Relaxed point defects in Ge3Br2I4 (C2/m)

Each is one defect in a periodic cell, named by the atoms that it adds and removes. Nearby atoms may have rearranged, and its site needn't be the most stable one. Unless it was free, the lattice is the bulk crystal's, which may come from another functional.

Te in place of one I atom (Br12Ge18I23Te, charge -1), loosely relaxed in r2SCAN+rVV10:
54
Lattice="0 -12.4333 0 0.086 0 13.6363 -10.7153 -6.2166 6.6606" pbc="T T T"
Br -1.251 -6.198 1.526
I -1.197 -10.357 1.734
I -1.209 -2.092 1.752
I -5.922 -14.515 4.942
I -5.911 -10.354 4.936
I -2.28 -8.358 4.98
I -2.33 -4.153 4.999
Br -2.215 -12.334 5.184
Br -5.894 -6.231 5.168
Ge -7.094 -12.448 6.706
Ge -10.71 -10.389 6.664
Ge -3.487 -10.398 6.689
Ge -7.097 -8.245 6.704
Ge -0.026 -12.43 6.763
Ge -0.013 -8.256 6.777
Ge -6.962 -4.168 6.825
Ge -0.001 -4.179 6.812
Ge -3.643 -6.086 6.878
Ge -3.656 -2.221 6.885
Br -8.357 -6.233 8.245
Br -4.809 -12.45 8.293
Br -1.183 -6.194 8.36
I -8.337 -14.51 8.464
I -8.345 -10.355 8.463
I -4.777 -8.295 8.523
Te -4.775 -4.148 8.499
I -1.183 -10.347 8.566
I -1.173 -2.092 8.569
I -9.431 -16.559 11.718
I -9.462 -8.289 11.706
I -5.879 -14.512 11.766
I -5.883 -10.352 11.77
I -2.316 -8.289 11.813
I -2.302 -4.129 11.819
Br -9.435 -12.439 11.933
Br -2.279 -12.439 12.041
Br -5.857 -6.221 12.003
Ge -7.1 -12.446 13.531
Ge -7.1 -8.246 13.536
Ge -3.489 -14.479 13.584
Ge -3.502 -10.39 13.568
Ge -3.487 -6.215 13.593
Ge -7.098 -4.179 13.551
Br -4.736 -12.428 15.111
Br -8.287 -6.217 15.072
I -8.277 -14.516 15.292
I -8.294 -10.355 15.285
I -4.698 -8.302 15.34
I -4.697 -4.137 15.355
I -9.503 -16.563 18.499
I -9.422 -8.299 18.511
Br -9.394 -12.439 18.747
Ge -10.593 -14.517 20.248
Ge -10.583 -18.614 20.255

Te in place of one I atom (Br12Ge18I23Te, charge +1), loosely relaxed in r2SCAN+rVV10:
54
Lattice="0 -12.4333 0 0.086 0 13.6363 -10.7153 -6.2166 6.6606" pbc="T T T"
Br -1.258 -6.194 1.547
I -1.262 -10.333 1.802
I -1.249 -2.115 1.781
I -5.907 -14.522 4.964
I -5.915 -10.382 4.996
I -2.407 -4.242 5.06
I -2.507 -8.081 5.212
Br -5.835 -6.262 5.231
Br -2.334 -12.274 5.271
Ge -10.7 -18.631 6.679
Ge -10.683 -14.538 6.668
Ge -7.137 -12.459 6.689
Ge -10.701 -10.394 6.718
Ge -7.136 -8.246 6.716
Ge -0.016 -12.4 6.821
Ge -3.543 -10.479 6.824
Ge -7.017 -4.181 6.839
Ge 0.042 -4.125 6.766
Ge -3.641 -2.161 6.921
Ge -3.608 -6.109 7.022
Br -4.707 -12.496 8.349
Br -8.362 -6.213 8.275
Br -1.406 -6.16 8.404
I -8.29 -14.598 8.485
I -8.313 -10.377 8.499
I -1.144 -10.362 8.619
I -4.72 -8.138 8.602
Te -4.745 -4.167 8.56
I -1.127 -2.072 8.585
I -5.795 -14.581 11.625
I -9.573 -16.464 11.735
I -5.852 -10.349 11.71
I -9.524 -8.304 11.703
I -2.235 -8.297 11.846
I -2.236 -4.143 11.825
Br -9.442 -12.447 11.925
Br -2.234 -12.443 12.047
Br -5.87 -6.245 11.979
Ge -7.067 -12.448 13.433
Ge -10.649 -14.479 13.511
Ge -7.058 -8.253 13.488
Ge -7.066 -4.207 13.501
Ge -3.469 -2.059 13.535
Ge -3.487 -10.405 13.575
Ge -3.45 -6.227 13.59
Br -8.286 -6.197 15.013
Br -4.752 -12.44 15.051
I -8.272 -10.451 15.22
I -8.291 -14.52 15.251
I -4.725 -8.312 15.319
I -4.749 -4.138 15.302
I -9.355 -8.274 18.549
I -9.407 -16.569 18.572
Br -9.328 -12.462 18.802

Te in place of one I atom (Br12Ge18I23Te, charge +3), relaxed in r2SCAN+rVV10:
54
Lattice="0 -12.4333 0 0.086 0 13.6363 -10.7153 -6.2166 6.6606" pbc="T T T"
Ge 0 -12.409 0.067
Ge -0.051 -8.215 0.113
Br -1.251 -6.286 1.53
I -1.316 -2.107 1.715
I -1.246 -10.315 1.824
I -5.899 -14.465 4.853
I -5.959 -10.325 4.939
I -2.335 -4.193 4.901
Br -2.398 -12.573 5.123
I -2.504 -8.166 5.062
Br -5.939 -6.294 5.178
Ge -3.537 -14.443 6.403
Ge -7.224 -12.47 6.627
Ge -10.637 -10.379 6.649
Ge -7.139 -8.248 6.64
Ge -3.622 -10.328 6.812
Ge -3.523 -6.285 6.78
Ge -7.204 -4.266 6.771
Br -4.772 -12.463 8.338
Br -1.192 -6.298 8.306
Br -8.314 -6.177 8.301
I -8.5 -10.385 8.434
I -8.371 -14.52 8.467
I -1.149 -10.366 8.54
I -4.753 -8.368 8.544
I -1.038 -2.055 8.566
Te -3.643 -2.347 9.885
I -2.368 -4.294 11.521
I -9.541 -16.622 11.644
I -6.053 -14.766 11.583
I -5.886 -10.405 11.731
I -9.47 -8.343 11.661
I -2.291 -8.354 11.814
Br -9.473 -12.404 11.872
Br -5.89 -6.345 11.983
Br -2.12 -12.27 12.134
Ge -10.644 -10.523 13.331
Ge -10.632 -18.593 13.368
Ge -7.1 -8.377 13.429
Ge -10.638 -14.529 13.536
Ge -7.121 -12.399 13.503
Ge -3.411 -10.358 13.551
Ge -3.615 -6.361 13.605
Ge -7.161 -4.368 13.565
Ge -3.553 -14.438 13.68
Br -8.388 -6.241 15.024
Br -4.74 -12.563 15.067
I -8.341 -14.596 15.257
I -8.239 -10.514 15.27
I -4.756 -8.232 15.348
I -4.753 -4.131 15.284
I -9.445 -8.294 18.546
I -9.201 -16.617 18.623
Br -9.338 -12.446 18.751

Te in place of one I atom (Br12Ge18I23Te, atomic moments summing to 0.7 μB), loosely relaxed in r2SCAN+rVV10:
54
Lattice="0 -12.4333 0 0.086 0 13.6363 -10.7153 -6.2166 6.6606" pbc="T T T"
Ge -0.005 -4.178 0.008
Br -1.246 -6.183 1.522
I -1.217 -10.325 1.769
I -1.22 -2.097 1.765
I -5.922 -14.502 4.918
I -5.914 -10.361 4.942
I -2.356 -4.229 4.994
I -2.374 -8.218 5.052
Br -2.258 -12.276 5.183
Br -5.791 -6.245 5.173
Ge -10.694 -18.611 6.647
Ge -7.098 -12.456 6.675
Ge -3.497 -10.42 6.706
Ge -7.134 -8.268 6.711
Ge -0.017 -12.407 6.771
Ge 0.037 -8.242 6.812
Ge -6.995 -4.177 6.766
Ge 0.028 -4.163 6.804
Ge -3.632 -2.18 6.834
Ge -3.634 -6.109 6.858
Br -8.348 -6.224 8.234
Br -4.758 -12.477 8.267
Br -1.249 -6.177 8.349
I -8.279 -14.556 8.444
I -8.311 -10.351 8.456
I -4.733 -8.212 8.516
Te -4.737 -4.181 8.455
I -1.168 -2.082 8.548
I -1.179 -10.344 8.568
I -9.49 -16.511 11.713
I -5.853 -14.531 11.719
I -5.867 -10.345 11.743
I -9.495 -8.286 11.692
I -2.284 -8.285 11.823
I -2.276 -4.128 11.82
Br -9.426 -12.445 11.928
Br -2.261 -12.44 12.048
Br -5.861 -6.222 11.989
Ge -7.079 -12.436 13.488
Ge -7.096 -8.239 13.507
Ge -7.092 -4.183 13.521
Ge -3.485 -14.476 13.571
Ge -3.498 -10.389 13.575
Ge -3.481 -6.213 13.589
Br -8.301 -6.21 15.039
Br -4.741 -12.425 15.09
I -8.3 -14.507 15.265
I -8.305 -10.377 15.255
I -4.716 -8.302 15.325
I -4.725 -4.132 15.33
I -9.496 -16.565 18.503
I -9.398 -8.266 18.524
Br -9.382 -12.444 18.758
Ge -10.594 -14.521 20.248

Te in place of one I atom (Br12Ge18I23Te, charge +2, atomic moments summing to 0.7 μB), loosely relaxed in r2SCAN+rVV10:
54
Lattice="0 -12.4333 0 0.086 0 13.6363 -10.7153 -6.2166 6.6606" pbc="T T T"
Ge -0.022 -0.013 0.039
Br -1.236 -6.229 1.528
I -1.258 -10.334 1.813
I -1.225 -2.102 1.768
I -5.943 -14.571 4.951
I -5.929 -10.396 4.995
I -2.416 -4.245 5.041
I -2.536 -8.077 5.186
Br -2.34 -12.319 5.269
Br -5.873 -6.194 5.262
Ge -10.705 -14.513 6.703
Ge -7.14 -12.456 6.684
Ge -10.708 -10.398 6.673
Ge -7.152 -8.283 6.735
Ge 0 -12.41 6.819
Ge -3.536 -10.499 6.84
Ge -7.056 -4.171 6.813
Ge -3.609 -2.134 6.86
Ge -3.595 -6.145 6.964
Br -4.71 -12.491 8.33
Br -8.308 -6.155 8.263
Br -1.444 -6.139 8.392
I -8.244 -14.646 8.514
I -8.323 -10.39 8.485
Te -4.804 -4.197 8.497
I -1.133 -10.377 8.63
I -4.714 -8.155 8.588
I -1.18 -2.1 8.562
I -5.794 -14.557 11.646
I -9.579 -16.466 11.737
I -5.833 -10.341 11.689
I -9.515 -8.304 11.684
I -2.253 -4.15 11.803
Br -9.43 -12.461 11.916
I -2.145 -8.313 11.85
Br -5.854 -6.241 11.969
Br -2.181 -12.449 12.055
Ge -7.065 -12.432 13.419
Ge -10.654 -10.346 13.407
Ge -10.639 -14.482 13.513
Ge -3.478 -14.491 13.524
Ge -7.061 -8.256 13.469
Ge -7.061 -4.215 13.488
Ge -3.493 -10.411 13.585
Ge -3.468 -6.234 13.582
Br -4.742 -12.43 15.045
Br -8.282 -6.206 15
I -8.296 -14.509 15.229
I -8.284 -10.431 15.207
I -4.726 -8.322 15.303
I -4.732 -4.153 15.29
I -9.267 -16.584 18.605
I -9.374 -8.281 18.556
Br -9.345 -12.459 18.807
